Relaxed structures: Im-3m Li(110) on Pnma Ni3B(010)

10 cells of Li(110) on 4 of Ni3B(010), with [1-10] along [100]; the film is strained by +4.6% and −0.3% in the plane and −0.3% along its normal. The learned potential PET-MAD placed the film on the substrate, for up to three pairs of terminations. DFT then relaxed up to 6 Å on each side of the interface, with the rest of the substrate held and the rest of the film rigid, and the same atoms of each slab alone.

The interface (B32Li50Ni96), relaxed in r2SCAN+rVV10:
178
Lattice="0 5.1392 0 -17.3108 0 0 0 0 35.84" pbc="T T F"
Ni -16.626 1.649 6.805
Ni -12.298 1.649 6.805
Ni -7.971 1.649 6.805
Ni -3.643 1.649 6.805
Ni -15.84 4.216 6.805
Ni -11.513 4.216 6.805
Ni -7.185 4.216 6.805
Ni -2.857 4.216 6.805
Ni -14.546 2.423 7.889
Ni -10.219 2.423 7.889
Ni -5.891 2.423 7.889
Ni -1.563 2.423 7.889
Ni -13.589 4.995 7.89
Ni -9.261 4.995 7.89
Ni -4.934 4.995 7.89
Ni -0.606 4.995 7.89
B -15.427 0.611 7.962
B -11.1 0.611 7.962
B -6.772 0.611 7.962
B -2.444 0.611 7.962
B -17.038 3.183 7.963
B -12.71 3.183 7.963
B -8.383 3.183 7.963
B -4.055 3.183 7.963
Ni -16.651 1.638 9.191
Ni -12.324 1.638 9.191
Ni -7.996 1.638 9.191
Ni -3.668 1.638 9.191
Ni -15.81 4.205 9.191
Ni -11.483 4.205 9.191
Ni -7.155 4.205 9.191
Ni -2.827 4.205 9.191
Ni -14.483 0.93 9.956
Ni -10.155 0.93 9.956
Ni -5.828 0.93 9.956
Ni -1.5 0.93 9.956
Ni -13.651 3.501 9.957
Ni -9.323 3.501 9.957
Ni -4.996 3.501 9.957
Ni -0.668 3.501 9.957
Ni -16.749 0.144 11.2
Ni -12.421 0.144 11.2
Ni -8.094 0.144 11.2
Ni -3.766 0.144 11.2
B -13.246 1.967 11.185
B -8.919 1.967 11.185
B -4.591 1.967 11.185
B -0.263 1.967 11.185
Ni -15.71 2.713 11.2
Ni -11.383 2.713 11.2
Ni -7.055 2.713 11.2
Ni -2.727 2.713 11.2
B -14.887 4.537 11.187
B -10.559 4.537 11.187
B -6.232 4.537 11.187
B -1.904 4.537 11.187
Ni -14.478 0.927 12.414
Ni -10.15 0.927 12.414
Ni -5.822 0.927 12.414
Ni -1.494 0.927 12.414
Ni -13.652 3.496 12.414
Ni -9.325 3.496 12.414
Ni -4.997 3.496 12.414
Ni -0.669 3.496 12.414
Ni -16.642 1.643 13.221
Ni -12.314 1.643 13.221
Ni -7.986 1.643 13.221
Ni -3.658 1.643 13.221
Ni -15.816 4.213 13.221
Ni -11.489 4.213 13.221
Ni -7.161 4.213 13.221
Ni -2.833 4.213 13.221
B -11.084 0.608 14.449
Ni -10.262 2.436 14.441
Ni -1.603 2.432 14.449
B -8.391 3.177 14.449
Ni -9.213 5.005 14.442
Ni -0.561 5.001 14.448
B -15.418 0.603 14.454
B -6.76 0.604 14.453
B -2.429 0.605 14.451
Ni -14.578 2.426 14.452
Ni -5.921 2.427 14.45
B -17.046 3.175 14.451
B -12.715 3.173 14.453
B -4.057 3.173 14.454
Ni -13.554 4.996 14.451
Ni -4.896 4.997 14.452
Ni -16.637 1.649 15.682
Ni -12.324 1.641 15.68
Ni -3.665 1.639 15.681
Ni -7.976 1.655 15.682
Ni -15.808 4.208 15.681
Ni -11.499 4.224 15.682
Ni -7.151 4.211 15.68
Ni -2.838 4.219 15.682
Ni -14.471 0.925 16.502
Ni -10.146 0.931 16.466
Ni -5.816 0.93 16.507
Ni -1.49 0.925 16.485
Ni -13.658 3.498 16.507
Ni -9.33 3.501 16.467
Ni -5.004 3.495 16.501
Ni -0.673 3.496 16.484
Ni -16.727 0.12 17.695
Ni -12.395 0.133 17.744
Ni -8.072 0.126 17.693
Ni -3.741 0.125 17.733
B -13.275 1.978 17.747
B -8.938 1.968 17.7
B -4.616 1.973 17.745
B -0.284 1.965 17.723
Ni -15.732 2.694 17.734
Ni -11.404 2.696 17.694
Ni -7.079 2.704 17.745
Ni -2.744 2.688 17.695
B -14.855 4.542 17.747
B -10.536 4.537 17.701
B -6.201 4.548 17.746
B -1.88 4.534 17.722
Ni -10.129 0.903 18.909
Ni -1.459 0.895 18.945
Ni -9.348 3.472 18.911
Ni -0.7 3.467 18.942
Ni -14.432 0.91 18.969
Ni -5.779 0.913 18.983
Ni -13.694 3.482 18.984
Ni -5.041 3.481 18.966
Li -16.616 1.464 19.767
Li -8.016 1.527 19.768
Li -12.231 1.638 19.78
Li -3.576 1.568 19.755
Li -2.856 4.032 19.766
Li -15.894 4.136 19.755
Li -11.46 4.098 19.769
Li -7.247 4.216 19.781
Li -5.948 2.504 21.215
Li -13.529 5.07 21.239
Li -4.83 4.959 21.344
Li -14.646 2.389 21.352
Li -0.678 2.67 21.536
Li -1.523 0.102 21.565
Li -10.281 0.653 21.616
Li -9.173 3.227 21.63
Li -7.401 0.448 22.206
Li -3.402 2.425 22.2
Li -12.053 2.997 22.194
Li -16.109 4.997 22.188
Li -15.806 1.429 24.376
Li -12.344 1.429 24.376
Li -8.882 1.429 24.376
Li -5.42 1.429 24.376
Li -1.957 1.429 24.376
Li -14.075 3.999 24.376
Li -10.613 3.999 24.376
Li -7.151 3.999 24.376
Li -3.688 3.999 24.376
Li -0.226 3.999 24.376
Li -14.075 1.41 26.791
Li -10.613 1.41 26.791
Li -7.151 1.41 26.791
Li -3.689 1.41 26.791
Li -0.227 1.41 26.791
Li -15.807 3.98 26.791
Li -12.345 3.98 26.791
Li -8.882 3.98 26.791
Li -5.42 3.98 26.791
Li -1.958 3.98 26.791
Li -15.809 1.424 29.153
Li -12.347 1.424 29.153
Li -8.885 1.424 29.153
Li -5.423 1.424 29.153
Li -1.961 1.424 29.153
Li -14.078 3.994 29.153
Li -10.616 3.994 29.153
Li -7.154 3.994 29.153
Li -3.692 3.994 29.153
Li -0.23 3.994 29.153

The strained slab of Im-3m Li(110) alone (Li50), relaxed in r2SCAN+rVV10:
50
Lattice="0 5.1392 0 -17.3108 0 0 0 0 23.04" pbc="T T F"
Li -15.817 1.421 6.746
Li -12.355 1.421 6.746
Li -8.893 1.421 6.746
Li -5.431 1.421 6.746
Li -1.969 1.421 6.746
Li -14.086 3.99 6.746
Li -10.624 3.99 6.746
Li -7.162 3.99 6.746
Li -3.7 3.99 6.746
Li -0.238 3.99 6.746
Li -14.084 1.411 9.107
Li -10.621 1.411 9.107
Li -7.159 1.411 9.107
Li -3.697 1.411 9.107
Li -0.235 1.411 9.107
Li -15.815 3.98 9.107
Li -12.353 3.98 9.107
Li -8.89 3.98 9.107
Li -5.428 3.98 9.107
Li -1.966 3.98 9.107
Li -15.814 1.424 11.517
Li -12.352 1.424 11.517
Li -8.889 1.424 11.517
Li -5.427 1.424 11.517
Li -1.965 1.424 11.517
Li -14.083 3.994 11.517
Li -10.621 3.994 11.517
Li -7.158 3.994 11.517
Li -3.696 3.994 11.517
Li -0.234 3.994 11.517
Li -14.083 1.405 13.932
Li -10.621 1.405 13.932
Li -7.159 1.405 13.932
Li -3.697 1.405 13.932
Li -0.235 1.405 13.932
Li -15.814 3.974 13.932
Li -12.352 3.974 13.932
Li -8.89 3.974 13.932
Li -5.428 3.974 13.932
Li -1.966 3.974 13.932
Li -15.817 1.419 16.294
Li -12.355 1.419 16.294
Li -8.893 1.419 16.294
Li -5.431 1.419 16.294
Li -1.968 1.419 16.294
Li -14.086 3.989 16.294
Li -10.624 3.989 16.294
Li -7.162 3.989 16.294
Li -3.7 3.989 16.294
Li -0.237 3.989 16.294

The interface (B32Li50Ni96), relaxed in r2SCAN+rVV10:
178
Lattice="0 5.1392 0 -17.3108 0 0 0 0 35.84" pbc="T T F"
Ni -14.59 2.408 6.685
Ni -10.262 2.408 6.685
Ni -5.935 2.408 6.685
Ni -1.607 2.408 6.685
Ni -13.544 4.976 6.682
Ni -9.217 4.976 6.682
Ni -4.889 4.976 6.682
Ni -0.561 4.976 6.682
B -15.316 0.619 6.831
B -10.988 0.619 6.831
B -6.66 0.619 6.831
B -2.333 0.619 6.831
B -17.145 3.189 6.829
B -12.818 3.189 6.829
B -8.49 3.189 6.829
B -4.162 3.189 6.829
Ni -16.669 1.612 7.779
Ni -12.342 1.612 7.779
Ni -8.014 1.612 7.779
Ni -3.686 1.612 7.779
Ni -15.794 4.181 7.78
Ni -11.466 4.181 7.78
Ni -7.138 4.181 7.78
Ni -2.811 4.181 7.78
Ni -14.494 0.917 8.717
Ni -10.167 0.917 8.717
Ni -5.839 0.917 8.717
Ni -1.511 0.917 8.717
Ni -13.641 3.49 8.717
Ni -9.313 3.49 8.717
Ni -4.986 3.49 8.717
Ni -0.658 3.49 8.717
Ni -16.739 0.148 9.901
Ni -12.411 0.148 9.901
Ni -8.084 0.148 9.901
Ni -3.756 0.148 9.901
B -13.239 1.964 9.93
B -8.911 1.964 9.93
B -4.584 1.964 9.93
B -0.256 1.964 9.93
Ni -15.721 2.716 9.9
Ni -11.393 2.716 9.9
Ni -7.065 2.716 9.9
Ni -2.738 2.716 9.9
B -14.896 4.532 9.934
B -10.569 4.532 9.934
B -6.241 4.532 9.934
B -1.913 4.532 9.934
Ni -14.478 0.927 11.144
Ni -10.15 0.927 11.144
Ni -5.822 0.927 11.144
Ni -1.494 0.927 11.144
Ni -13.652 3.496 11.144
Ni -9.325 3.496 11.144
Ni -4.997 3.496 11.144
Ni -0.669 3.496 11.144
Ni -16.642 1.643 11.952
Ni -12.314 1.643 11.952
Ni -7.986 1.643 11.952
Ni -3.658 1.643 11.952
Ni -15.816 4.213 11.952
Ni -11.489 4.213 11.952
Ni -7.161 4.213 11.952
Ni -2.833 4.213 11.952
B -15.413 0.605 13.183
B -11.085 0.605 13.183
B -6.758 0.605 13.183
B -2.43 0.605 13.183
Ni -14.582 2.431 13.183
Ni -10.254 2.431 13.183
Ni -5.927 2.431 13.183
Ni -1.599 2.431 13.183
B -17.045 3.174 13.183
B -12.717 3.174 13.183
B -8.389 3.174 13.183
B -4.061 3.174 13.183
Ni -13.548 5.001 13.183
Ni -9.22 5.001 13.183
Ni -4.893 5.001 13.183
Ni -0.565 5.001 13.183
Ni -16.625 1.645 14.409
Ni -3.663 1.642 14.408
Ni -12.295 1.652 14.434
Ni -7.978 1.651 14.426
Ni -15.812 4.21 14.405
Ni -11.498 4.223 14.432
Ni -7.179 4.221 14.428
Ni -2.853 4.218 14.412
Ni -14.451 0.904 15.214
Ni -10.136 0.927 15.226
Ni -5.827 0.933 15.217
Ni -1.486 0.925 15.185
Ni -13.648 3.5 15.217
Ni -9.342 3.488 15.222
Ni -5.025 3.482 15.218
Ni -0.676 3.499 15.179
Ni -16.722 0.142 16.415
Ni -3.787 0.134 16.442
B -0.261 1.975 16.419
Ni -15.69 2.703 16.427
Ni -2.737 2.704 16.411
B -1.909 4.545 16.42
Ni -12.4 0.151 16.527
Ni -8.068 0.164 16.497
B -13.266 1.961 16.458
B -8.946 1.966 16.487
B -4.61 1.969 16.469
Ni -11.413 2.72 16.532
Ni -7.088 2.74 16.508
B -14.85 4.53 16.482
B -10.552 4.529 16.457
B -6.205 4.545 16.477
Ni -1.491 0.932 17.628
Ni -0.661 3.514 17.608
Ni -14.479 0.931 17.682
Ni -10.185 0.903 17.676
Ni -5.843 0.945 17.678
Ni -13.628 3.47 17.686
Ni -9.312 3.509 17.665
Ni -5 3.495 17.694
Ni -16.651 1.614 18.357
Ni -3.604 1.621 18.392
Ni -15.86 4.169 18.386
Ni -2.819 4.156 18.363
Ni -7.996 1.621 18.507
Ni -7.185 4.251 18.519
Ni -12.291 1.63 18.584
Ni -11.513 4.196 18.571
Li -10.159 2.382 19.63
Li -14.668 2.421 19.687
Li -6.007 2.439 19.698
Li -9.254 4.915 19.654
Li -13.632 4.963 19.675
Li -4.847 5.051 19.664
Li -0.567 3.044 19.94
Li -1.794 0.513 19.994
Li -16.271 0.317 20.328
Li -3.419 2.935 20.349
Li -7.126 0.367 21.125
Li -12.391 2.928 21.09
Li -11.256 0.313 21.232
Li -8.521 2.851 21.726
Li -15.852 3.326 22.109
Li -3.749 0.777 22.151
Li -14.147 0.724 22.314
Li -5.473 3.31 22.338
Li -0.361 1.036 22.437
Li -1.919 3.601 22.412
Li -15.853 0.894 24.511
Li -12.391 0.894 24.511
Li -8.929 0.894 24.511
Li -5.467 0.894 24.511
Li -2.005 0.894 24.511
Li -14.122 3.463 24.511
Li -10.66 3.463 24.511
Li -7.198 3.463 24.511
Li -3.736 3.463 24.511
Li -0.273 3.463 24.511
Li -14.123 0.875 26.927
Li -10.661 0.875 26.927
Li -7.198 0.875 26.927
Li -3.736 0.875 26.927
Li -0.274 0.875 26.927
Li -15.854 3.444 26.927
Li -12.392 3.444 26.927
Li -8.929 3.444 26.927
Li -5.467 3.444 26.927
Li -2.005 3.444 26.927
Li -15.856 0.889 29.288
Li -12.394 0.889 29.288
Li -8.932 0.889 29.288
Li -5.47 0.889 29.288
Li -2.008 0.889 29.288
Li -14.125 3.459 29.288
Li -10.663 3.459 29.288
Li -7.201 3.459 29.288
Li -3.739 3.459 29.288
Li -0.277 3.459 29.288

The interface (B32Li50Ni96), relaxed in r2SCAN+rVV10:
178
Lattice="0 5.1392 0 -17.3108 0 0 0 0 36" pbc="T T F"
Ni -14.427 0.912 6.54
Ni -10.099 0.912 6.54
Ni -5.771 0.912 6.54
Ni -1.444 0.912 6.54
Ni -13.703 3.484 6.54
Ni -9.376 3.484 6.54
Ni -5.048 3.484 6.54
Ni -0.72 3.484 6.54
Ni -16.6 1.646 7.119
Ni -12.272 1.646 7.119
Ni -7.945 1.646 7.119
Ni -3.617 1.646 7.119
Ni -15.857 4.216 7.121
Ni -11.529 4.216 7.121
Ni -7.202 4.216 7.121
Ni -2.874 4.216 7.121
B -15.423 0.588 8.373
B -11.095 0.588 8.373
B -6.768 0.588 8.373
B -2.44 0.588 8.373
Ni -14.604 2.427 8.427
Ni -10.277 2.427 8.427
Ni -5.949 2.427 8.427
Ni -1.621 2.427 8.427
B -17.037 3.156 8.372
B -12.709 3.156 8.372
B -8.381 3.156 8.372
B -4.053 3.156 8.372
Ni -13.524 4.996 8.426
Ni -9.197 4.996 8.426
Ni -4.869 4.996 8.426
Ni -0.541 4.996 8.426
Ni -16.65 1.637 9.625
Ni -12.322 1.637 9.625
Ni -7.995 1.637 9.625
Ni -3.667 1.637 9.625
Ni -15.809 4.207 9.625
Ni -11.482 4.207 9.625
Ni -7.154 4.207 9.625
Ni -2.826 4.207 9.625
Ni -14.484 0.929 10.426
Ni -10.157 0.929 10.426
Ni -5.829 0.929 10.426
Ni -1.501 0.929 10.426
Ni -13.647 3.499 10.427
Ni -9.319 3.499 10.427
Ni -4.991 3.499 10.427
Ni -0.663 3.499 10.427
Ni -16.746 0.138 11.649
Ni -12.418 0.138 11.649
Ni -8.091 0.138 11.649
Ni -3.763 0.138 11.649
B -13.249 1.965 11.649
B -8.922 1.965 11.649
B -4.594 1.965 11.649
B -0.266 1.965 11.649
Ni -15.712 2.708 11.649
Ni -11.384 2.708 11.649
Ni -7.056 2.708 11.649
Ni -2.729 2.708 11.649
B -14.881 4.535 11.649
B -10.553 4.535 11.649
B -6.225 4.535 11.649
B -1.898 4.535 11.649
Ni -14.478 0.927 12.88
Ni -10.15 0.927 12.88
Ni -5.822 0.927 12.88
Ni -1.494 0.927 12.88
Ni -13.652 3.496 12.88
Ni -9.325 3.496 12.88
Ni -4.997 3.496 12.88
Ni -0.669 3.496 12.88
Ni -16.638 1.639 13.671
Ni -12.31 1.644 13.668
Ni -7.98 1.642 13.676
Ni -3.655 1.651 13.699
Ni -15.822 4.212 13.675
Ni -11.49 4.211 13.667
Ni -7.165 4.21 13.672
Ni -2.836 4.218 13.698
B -15.402 0.598 14.894
B -11.088 0.608 14.885
B -6.743 0.614 14.886
B -2.438 0.619 14.922
Ni -14.567 2.427 14.93
Ni -10.259 2.43 14.928
B -17.062 3.185 14.881
B -12.709 3.176 14.89
B -8.4 3.17 14.892
B -4.051 3.187 14.93
Ni -13.54 4.999 14.918
Ni -9.233 4.998 14.937
Ni -5.912 2.439 14.957
Ni -1.601 2.443 14.968
Ni -4.889 5.011 14.961
Ni -0.58 5.009 14.965
Ni -8.007 1.637 16.118
Ni -16.644 1.668 16.097
Ni -12.335 1.651 16.116
Ni -15.798 4.198 16.117
Ni -11.46 4.229 16.113
Ni -7.161 4.233 16.101
Ni -3.681 1.669 16.168
Ni -2.805 4.248 16.166
Ni -14.482 0.894 16.986
Ni -10.213 0.953 17.022
Ni -13.579 3.528 16.997
Ni -9.322 3.472 17.012
Ni -5.858 0.941 17.071
Ni -1.492 0.986 17.089
Ni -4.991 3.549 17.069
Ni -0.634 3.512 17.098
B -13.193 1.935 18.004
B -8.848 1.905 18.004
B -0.01 1.935 17.963
B -14.922 4.479 18.009
B -10.647 4.495 18.003
B -6.449 4.505 17.961
B -4.565 1.957 18.086
B -1.96 4.525 18.073
Ni -16.69 0.145 18.187
Ni -8.23 0.101 18.19
Ni -12.437 0.158 18.218
Ni -15.531 2.666 18.175
Ni -11.394 2.72 18.214
Ni -7.083 2.716 18.194
Ni -3.723 0.182 18.257
Ni -2.795 2.749 18.255
Li -14.656 0.876 19.679
Li -10.48 0.886 19.688
Li -1.293 1.111 19.651
Li -9.153 3.441 19.668
Li -13.316 3.458 19.7
Li -5.157 3.67 19.655
Li -6.608 0.91 19.79
Li -17.066 3.481 19.832
Li -3.908 1.417 20.336
Li -2.515 3.982 20.326
Li -7.267 3.432 21.935
Li -16.494 0.863 21.976
Li -12.722 0.856 22.012
Li -11.046 3.425 22.034
Li -9.034 0.852 22.235
Li -14.715 3.424 22.27
Li -5.701 0.896 22.533
Li -2.317 0.964 22.531
Li -4.125 3.538 22.523
Li -0.749 3.463 22.54
Li -14.477 0.687 24.746
Li -11.015 0.687 24.746
Li -7.553 0.687 24.746
Li -4.091 0.687 24.746
Li -0.628 0.687 24.746
Li -16.208 3.256 24.746
Li -12.746 3.256 24.746
Li -9.284 3.256 24.746
Li -5.822 3.256 24.746
Li -2.36 3.256 24.746
Li -16.209 0.668 27.162
Li -12.747 0.668 27.162
Li -9.284 0.668 27.162
Li -5.822 0.668 27.162
Li -2.36 0.668 27.162
Li -14.478 3.237 27.162
Li -11.016 3.237 27.162
Li -7.553 3.237 27.162
Li -4.091 3.237 27.162
Li -0.629 3.237 27.162
Li -14.48 0.682 29.523
Li -11.018 0.682 29.523
Li -7.556 0.682 29.523
Li -4.094 0.682 29.523
Li -0.632 0.682 29.523
Li -16.212 3.252 29.523
Li -12.749 3.252 29.523
Li -9.287 3.252 29.523
Li -5.825 3.252 29.523
Li -2.363 3.252 29.523
